Relaxed point defects in ZnSiN2 (Pmc21)

Each is one defect in a periodic cell, named by the atoms that it adds and removes. Nearby atoms may have rearranged, and its site needn't be the most stable one. Unless it was free, the lattice is the bulk crystal's, which may come from another functional.

One interstitial Ag atom (AgN48Si24Zn24, charge +1), loosely relaxed in r2SCAN:
97
Lattice="8.9432 5.4691 0 8.9432 -5.4691 0 0 5.4691 -10.0241" pbc="T T T"
Zn 11.944 5.545 -9.978
Zn 3.078 5.576 -9.955
Zn 5.962 5.598 -9.965
Zn 8.949 5.571 -9.985
Si 10.472 8.214 -10.02
Ag 8.164 0.506 -9.299
N 4.48 2.862 -8.31
N 7.445 2.902 -8.315
N 10.451 2.869 -8.312
N 13.416 2.85 -8.302
N 7.464 8.319 -8.288
N 10.451 8.307 -8.292
N 2.994 5.248 -7.954
N 14.898 5.235 -7.912
N 5.965 5.27 -7.94
N 8.953 5.261 -7.946
N 11.935 5.252 -7.948
N 8.964 -0.269 -7.645
Zn 11.932 1.743 -7.546
Zn 5.962 1.755 -7.549
Si 4.489 4.408 -7.482
Si 7.455 4.435 -7.477
Si 10.445 4.42 -7.485
Si 13.41 4.395 -7.471
Zn 5.957 7.22 -7.54
Zn 8.954 7.214 -7.537
Zn 11.957 7.207 -7.543
Zn 9 1.875 -7.426
Si 1.529 4.381 -7.448
Si 16.38 4.355 -7.389
N 7.422 -1.247 -5.66
N 10.486 -1.233 -5.708
N 4.485 4.237 -5.739
N 7.461 4.245 -5.727
N 10.445 4.237 -5.733
N 13.416 4.231 -5.728
N 2.996 1.855 -5.555
N 5.968 1.864 -5.559
N 11.937 1.86 -5.555
N 8.953 1.879 -5.493
N 14.912 1.852 -5.549
N 8.957 7.329 -5.54
Si 1.514 2.654 -5.051
Zn 5.951 -0.07 -4.974
Zn 8.957 -0.092 -5.004
Zn 11.952 -0.072 -4.979
Si 4.48 2.646 -5.034
Si 7.444 2.646 -5.027
Si 10.462 2.645 -5.018
Si 13.427 2.641 -5.029
Si 16.397 2.63 -5.019
Zn 5.961 5.388 -4.993
Zn 8.957 5.39 -5.006
Zn 11.943 5.388 -5.006
N 4.483 2.633 -3.293
N 7.423 2.614 -3.29
N 10.476 2.618 -3.281
N 13.429 2.637 -3.291
N 16.41 2.644 -3.301
N 1.516 2.697 -3.326
N 3.015 0.242 -2.979
N 11.947 0.236 -2.954
N 14.913 0.23 -2.963
N 5.976 0.233 -2.947
N 8.957 0.242 -2.944
N 8.985 5.717 -2.903
Zn 8.93 3.646 -2.668
Si 1.582 1.173 -2.573
Zn 5.967 -1.721 -2.544
Zn 8.946 -1.715 -2.546
Zn 11.964 -1.705 -2.535
Si 4.502 1.084 -2.483
Si 7.46 1.062 -2.469
Si 10.455 1.056 -2.472
Si 13.425 1.088 -2.487
Si 16.381 1.112 -2.511
Zn 5.962 3.746 -2.539
Zn 11.947 3.748 -2.543
N 1.621 1.326 -0.823
N 16.248 1.416 -0.842
Zn 9.593 5.179 -0.834
N 7.449 1.223 -0.712
N 10.473 1.177 -0.713
N 4.492 1.252 -0.731
N 13.394 1.272 -0.734
N 8.977 3.444 -0.602
N 5.92 -1.764 -0.544
N 8.955 -1.82 -0.548
N 11.945 -1.83 -0.541
N 5.972 3.614 -0.539
N 11.902 3.626 -0.54
Si 7.419 -2.515 -0.053
Si 4.472 -2.605 -0.023
Si 10.444 -2.593 -0.029
Si 13.418 -2.632 -0.016
Zn 14.757 0.054 0.001
Si 7.445 2.812 -0.004

One interstitial Ag atom (AgN48Si24Zn24, charge +3), loosely relaxed in r2SCAN:
97
Lattice="8.9432 5.4691 0 8.9432 -5.4691 0 0 5.4691 -10.0241" pbc="T T T"
N 10.464 2.899 -8.365
N 13.444 2.88 -8.354
N 7.279 3.022 -8.425
N 10.461 8.173 -8.374
N 4.48 2.868 -8.337
N 7.441 8.306 -8.33
N 8.995 -0.391 -8.005
N 2.944 5.23 -7.989
N 11.926 5.246 -7.994
N 5.922 5.307 -7.989
N 8.928 5.256 -7.994
N 14.92 5.26 -7.99
Ag 8.701 1.719 -7.879
Zn 11.999 1.805 -7.699
Zn 5.956 1.75 -7.576
Si 1.522 4.21 -7.605
Zn 5.954 7.235 -7.564
Zn 8.917 7.193 -7.568
Zn 11.976 7.174 -7.565
Si 4.475 4.426 -7.512
Si 10.421 4.449 -7.506
Si 13.416 4.429 -7.521
Si 16.382 4.372 -7.508
Si 7.415 4.505 -7.505
Zn 10.319 0.723 -6.364
N 7.405 -1.237 -5.761
N 10.446 -1.232 -5.8
N 4.491 4.242 -5.77
N 7.45 4.247 -5.775
N 13.387 4.236 -5.776
N 10.416 4.295 -5.752
N 2.976 1.88 -5.585
N 5.963 1.866 -5.591
N 11.861 1.873 -5.594
N 14.882 1.855 -5.58
N 8.931 7.351 -5.584
N 8.962 1.867 -5.472
Si 1.482 2.64 -5.054
Si 4.472 2.645 -5.062
Si 13.403 2.647 -5.073
Si 16.371 2.633 -5.059
Si 7.436 2.658 -5.052
Zn 5.905 -0.064 -5.013
Si 10.415 2.765 -4.975
Zn 5.977 5.395 -4.997
Zn 8.914 5.422 -4.999
Zn 11.927 5.421 -5.005
Zn 12.069 -0.162 -4.871
Zn 8.719 -0.177 -4.817
N 1.482 2.645 -3.32
N 4.467 2.646 -3.322
N 7.438 2.646 -3.31
N 13.379 2.633 -3.334
N 16.377 2.644 -3.321
N 10.434 2.669 -3.265
N 2.969 0.246 -2.981
N 5.945 0.249 -2.985
N 11.914 0.239 -2.958
N 14.891 0.242 -2.976
N 8.926 5.713 -2.974
N 8.922 0.239 -2.93
Zn 5.927 -1.709 -2.61
Zn 8.934 -1.74 -2.556
Zn 11.921 -1.734 -2.554
Zn 5.954 3.755 -2.562
Si 1.478 1.08 -2.515
Si 4.456 1.087 -2.511
Si 7.423 1.092 -2.486
Si 10.422 1.08 -2.501
Si 13.41 1.086 -2.498
Si 16.378 1.083 -2.514
Zn 8.91 3.76 -2.545
Zn 11.934 3.773 -2.544
N 10.428 1.214 -0.769
N 1.474 1.251 -0.763
N 4.452 1.253 -0.759
N 16.371 1.262 -0.759
N 7.433 1.238 -0.742
N 13.407 1.247 -0.75
N 5.91 -1.812 -0.624
N 8.926 -1.832 -0.576
N 11.924 -1.834 -0.578
N 5.964 3.632 -0.575
N 8.939 3.606 -0.559
N 11.904 3.625 -0.56
Zn 8.935 -5.391 -0.056
Si 4.454 -2.621 -0.071
Si 7.402 -2.574 -0.148
Si 10.425 -2.611 -0.097
Si 13.418 -2.615 -0.081
Si 7.441 2.834 -0.054
Si 10.428 2.798 -0.089
Zn 2.959 0.095 -0.039
Zn 5.929 0.108 -0.012
Zn 8.931 0.098 -0.009
Zn 11.923 0.092 -0.004
Zn 14.899 0.092 -0.012

One interstitial Ag atom (AgN48Si24Zn24, charge -1), loosely relaxed in r2SCAN:
97
Lattice="8.9432 5.4691 0 8.9432 -5.4691 0 0 5.4691 -10.0241" pbc="T T T"
Zn 8.955 0.135 -9.987
Zn 12.193 5.442 -9.995
Zn 2.956 5.577 -9.957
Zn 14.965 5.557 -9.99
Zn 5.566 5.368 -9.766
Ag 9.88 5.753 -9.478
N 4.44 2.81 -8.285
N 7.439 2.759 -8.301
N 10.471 2.826 -8.287
N 13.454 2.821 -8.296
N 7.475 8.309 -8.341
N 10.45 8.336 -8.319
N 8.944 -0.23 -7.951
N 14.931 5.219 -7.955
N 2.944 5.229 -7.922
N 12.007 5.198 -7.894
N 5.783 5.233 -7.791
Si 7.433 4.444 -7.705
Zn 8.952 1.736 -7.557
N 9.064 5.216 -7.642
Zn 6.004 7.185 -7.551
Zn 5.948 1.713 -7.545
Zn 11.963 1.713 -7.543
Si 1.471 4.393 -7.48
Si 13.477 4.36 -7.46
Si 16.414 4.385 -7.499
Zn 8.943 7.24 -7.518
Zn 11.905 7.169 -7.53
Si 4.386 4.34 -7.4
Si 10.52 4.336 -7.379
N 7.471 -1.251 -5.751
N 7.434 4.234 -5.84
N 10.432 -1.258 -5.736
N 4.421 4.177 -5.663
N 13.462 4.204 -5.715
N 5.962 1.836 -5.563
N 11.959 1.824 -5.554
N 8.971 1.857 -5.579
N 10.529 4.198 -5.649
N 2.981 1.82 -5.533
N 14.935 1.844 -5.547
N 8.955 7.326 -5.529
Si 7.463 2.675 -5.124
Zn 8.935 5.343 -5.068
Zn 5.995 -0.093 -4.993
Zn 8.955 -0.084 -5.015
Zn 11.919 -0.106 -4.976
Si 1.5 2.623 -5.018
Si 4.476 2.592 -4.998
Si 10.467 2.607 -5.027
Si 13.445 2.609 -5.024
Si 16.413 2.632 -5.022
Zn 5.981 5.346 -5.043
Zn 11.979 5.366 -4.942
N 7.478 2.682 -3.398
N 1.519 2.62 -3.283
N 4.502 2.591 -3.262
N 10.459 2.628 -3.316
N 13.43 2.606 -3.288
N 16.411 2.631 -3.286
N 6.008 0.225 -2.97
N 8.987 0.233 -3.002
N 11.957 0.198 -2.968
N 14.93 0.219 -2.971
N 8.973 5.704 -2.969
N 3.021 0.218 -2.92
Si 7.505 1.139 -2.587
Zn 5.998 3.728 -2.552
Zn 8.964 3.739 -2.562
Zn 11.954 -1.754 -2.537
Zn 5.972 -1.732 -2.544
Zn 8.969 -1.721 -2.548
Si 4.522 1.046 -2.459
Si 13.442 1.05 -2.494
Si 1.517 1.064 -2.478
Si 10.476 1.085 -2.524
Si 16.42 1.065 -2.493
Zn 11.943 3.718 -2.532
N 10.641 1.443 -0.886
N 7.55 1.452 -0.947
N 1.525 1.226 -0.722
N 4.511 1.22 -0.709
N 13.454 1.204 -0.736
N 16.404 1.221 -0.743
N 5.899 -1.95 -0.575
N 8.96 -1.943 -0.585
N 11.966 -1.903 -0.539
N 5.971 3.647 -0.545
N 8.983 3.711 -0.549
N 11.978 3.686 -0.53
Si 7.497 2.887 -0.075
Si 10.471 2.927 -0.056
Si 4.446 -2.681 -0.009
Si 13.467 -2.657 -0.011
Si 7.443 -2.65 -0.008
Si 10.448 -2.648 -0.013
Zn 7.745 -0.19 -0.027

One interstitial Ag atom (AgN48Si24Zn24, atomic moments summing to 0.6 μB), loosely relaxed in r2SCAN:
97
Lattice="8.9432 5.4691 0 8.9432 -5.4691 0 0 5.4691 -10.0241" pbc="T T T"
Zn 8.966 0.104 -9.985
Zn 12.117 5.471 -10.019
Zn 14.92 5.536 -9.98
Zn 2.993 5.581 -9.963
Zn 5.767 5.49 -9.865
Ag 9.809 5.915 -9.362
N 4.467 2.825 -8.296
N 7.451 2.787 -8.295
N 10.457 2.829 -8.291
N 13.448 2.825 -8.299
N 7.468 8.315 -8.328
N 10.464 8.347 -8.32
N 8.956 -0.229 -7.95
N 2.982 5.242 -7.934
N 5.898 5.225 -7.879
N 11.981 5.204 -7.904
N 14.926 5.225 -7.95
N 8.993 5.193 -7.65
Zn 5.951 1.71 -7.54
Zn 8.959 1.725 -7.546
Zn 11.96 1.724 -7.542
Si 1.499 4.405 -7.477
Si 7.442 4.385 -7.543
Si 13.462 4.366 -7.464
Si 16.415 4.392 -7.492
Zn 5.995 7.191 -7.544
Zn 11.929 7.186 -7.537
Zn 8.923 7.291 -7.464
Si 10.495 4.334 -7.388
Si 4.44 4.366 -7.446
N 7.429 4.22 -5.768
N 7.469 -1.25 -5.741
N 10.441 -1.248 -5.731
N 4.459 4.202 -5.705
N 10.506 4.203 -5.659
N 13.45 4.207 -5.721
N 5.967 1.837 -5.559
N 11.952 1.83 -5.553
N 8.964 1.852 -5.564
N 2.991 1.835 -5.545
N 14.929 1.843 -5.549
N 8.958 7.328 -5.513
Si 7.461 2.647 -5.081
Zn 5.979 -0.096 -4.997
Zn 8.953 -0.088 -5.004
Zn 11.933 -0.101 -4.986
Si 1.512 2.628 -5.019
Si 4.483 2.612 -5.016
Si 10.463 2.61 -5.023
Si 13.436 2.615 -5.025
Si 16.405 2.632 -5.014
Zn 5.969 5.366 -4.999
Zn 8.945 5.353 -5.028
Zn 11.973 5.374 -4.959
N 7.468 2.674 -3.36
N 1.526 2.613 -3.284
N 4.496 2.605 -3.278
N 10.452 2.628 -3.309
N 13.425 2.611 -3.288
N 16.399 2.615 -3.279
N 5.986 0.221 -2.976
N 8.96 0.23 -2.964
N 11.948 0.204 -2.968
N 14.919 0.219 -2.962
N 8.964 5.699 -2.961
N 3.009 0.222 -2.936
Zn 8.974 -1.753 -2.597
Si 7.462 1.136 -2.575
Zn 8.963 3.738 -2.556
Zn 5.966 -1.737 -2.547
Zn 11.952 -1.747 -2.539
Si 16.41 1.049 -2.481
Si 1.512 1.057 -2.474
Si 4.502 1.056 -2.474
Si 10.467 1.083 -2.522
Si 13.432 1.057 -2.489
Zn 5.977 3.735 -2.542
Zn 11.941 3.729 -2.541
N 7.434 1.394 -0.895
N 10.626 1.425 -0.871
N 1.526 1.212 -0.717
N 4.497 1.227 -0.719
N 13.446 1.222 -0.733
N 16.388 1.167 -0.723
N 8.945 -2.021 -0.613
N 5.947 -1.931 -0.564
N 8.97 3.673 -0.552
N 11.953 -1.892 -0.54
N 5.967 3.638 -0.542
N 11.986 3.691 -0.539
Zn 7.963 -0.356 -0.358
Si 7.481 2.873 -0.055
Si 10.483 2.938 -0.063
Si 4.464 -2.658 -0.015
Si 7.437 -2.728 -0.004
Si 10.457 -2.664 -0.013
Si 13.454 -2.652 -0.014

One interstitial Ag atom (AgN48Si24Zn24, charge +2, atomic moments summing to 0.8 μB), loosely relaxed in r2SCAN:
97
Lattice="8.9432 5.4691 0 8.9432 -5.4691 0 0 5.4691 -10.0241" pbc="T T T"
N 10.466 2.913 -8.366
N 13.44 2.88 -8.357
N 7.279 3.028 -8.431
N 10.462 8.172 -8.374
N 4.479 2.867 -8.338
N 7.437 8.294 -8.33
N 8.991 -0.404 -8.002
N 2.943 5.229 -7.984
N 11.926 5.248 -7.987
N 5.92 5.305 -7.984
N 8.928 5.259 -7.988
N 14.918 5.255 -7.987
Ag 8.709 1.712 -7.872
Zn 11.993 1.81 -7.702
Zn 5.959 1.747 -7.58
Si 1.517 4.207 -7.608
Zn 5.949 7.233 -7.567
Zn 8.915 7.196 -7.57
Zn 11.98 7.177 -7.566
Si 4.474 4.417 -7.518
Si 10.42 4.445 -7.507
Si 13.416 4.422 -7.526
Si 16.383 4.361 -7.518
Si 7.416 4.496 -7.511
Zn 10.317 0.729 -6.376
N 7.405 -1.239 -5.765
N 10.445 -1.233 -5.798
N 4.487 4.244 -5.771
N 7.449 4.248 -5.775
N 13.389 4.236 -5.778
N 10.417 4.296 -5.749
N 2.978 1.88 -5.584
N 5.963 1.869 -5.592
N 11.86 1.875 -5.594
N 14.881 1.857 -5.581
N 8.932 7.352 -5.582
N 8.965 1.87 -5.466
Si 1.484 2.639 -5.05
Si 4.474 2.647 -5.059
Si 13.401 2.648 -5.068
Si 16.37 2.634 -5.057
Si 7.439 2.658 -5.051
Zn 5.908 -0.063 -5.016
Si 10.413 2.766 -4.965
Zn 5.974 5.396 -4.997
Zn 8.913 5.422 -4.999
Zn 11.928 5.419 -5.003
Zn 12.064 -0.157 -4.873
Zn 8.727 -0.18 -4.821
N 1.481 2.646 -3.32
N 4.465 2.649 -3.326
N 7.438 2.648 -3.313
N 13.383 2.634 -3.338
N 16.378 2.643 -3.323
N 10.435 2.673 -3.26
N 2.97 0.249 -2.978
N 11.914 0.243 -2.958
N 14.889 0.244 -2.976
N 5.947 0.252 -2.986
N 8.926 5.716 -2.973
N 8.923 0.241 -2.931
Zn 5.929 -1.709 -2.61
Zn 8.933 -1.738 -2.556
Zn 11.92 -1.731 -2.556
Zn 5.954 3.755 -2.563
Si 1.478 1.087 -2.514
Si 4.459 1.096 -2.513
Si 7.424 1.1 -2.49
Si 10.422 1.09 -2.5
Si 13.41 1.096 -2.498
Si 16.377 1.089 -2.512
Zn 8.909 3.761 -2.544
Zn 11.937 3.772 -2.542
N 10.427 1.212 -0.768
N 13.405 1.245 -0.751
N 1.477 1.252 -0.764
N 4.453 1.251 -0.762
N 16.374 1.261 -0.763
N 7.432 1.239 -0.746
N 5.911 -1.816 -0.627
N 8.926 -1.832 -0.579
N 11.922 -1.838 -0.58
N 5.964 3.629 -0.576
N 8.937 3.603 -0.559
N 11.904 3.621 -0.558
Zn 8.936 -5.388 -0.052
Si 4.456 -2.625 -0.067
Si 7.404 -2.58 -0.142
Si 10.423 -2.612 -0.09
Si 13.417 -2.618 -0.08
Si 10.427 2.795 -0.087
Zn 2.961 0.094 -0.037
Zn 5.932 0.103 -0.011
Zn 8.927 0.097 -0.007
Zn 11.922 0.089 -0.002
Zn 14.9 0.092 -0.011
Si 7.441 2.831 -0.049
